Relaxed structures: Ge/Si on Si0.71875Ge0.28125(001)

Each layer is strained to the substrate's lattice, and an alloy is one quasirandom cell.

Bulk Ge, strained in its (001) plane (Ge4), relaxed in r2SCAN+rVV10:
{"group": "I4_1/amd", "origin": 2, "cell": {"a": 3.884, "c": 5.766}, "sites": [["Ge", "4a", 0, 0.25, 0.875]]}

A superlattice of the two layers (Ge12Si12), relaxed in r2SCAN:
24
Lattice="3.8841 0 0 0 3.8841 0 0 0 33.4539" pbc="T T T"
Ge 0 0 0.704
Ge 1.942 0 2.153
Ge 1.942 1.942 3.596
Ge 0 1.942 5.04
Ge 0 0 6.483
Ge 1.942 0 7.927
Ge 1.942 1.942 9.371
Ge 0 1.942 10.816
Ge 0 0 12.261
Ge 1.942 0 13.705
Ge 1.942 1.942 15.148
Ge 0 1.942 16.596
Si 0 0 17.985
Si 1.942 0 19.323
Si 1.942 1.942 20.669
Si 0 1.942 22.014
Si 0 0 23.359
Si 1.942 0 24.704
Si 1.942 1.942 26.049
Si 0 1.942 27.394
Si 0 0 28.739
Si 1.942 0 30.085
Si 1.942 1.942 31.43
Si 0 1.942 32.768
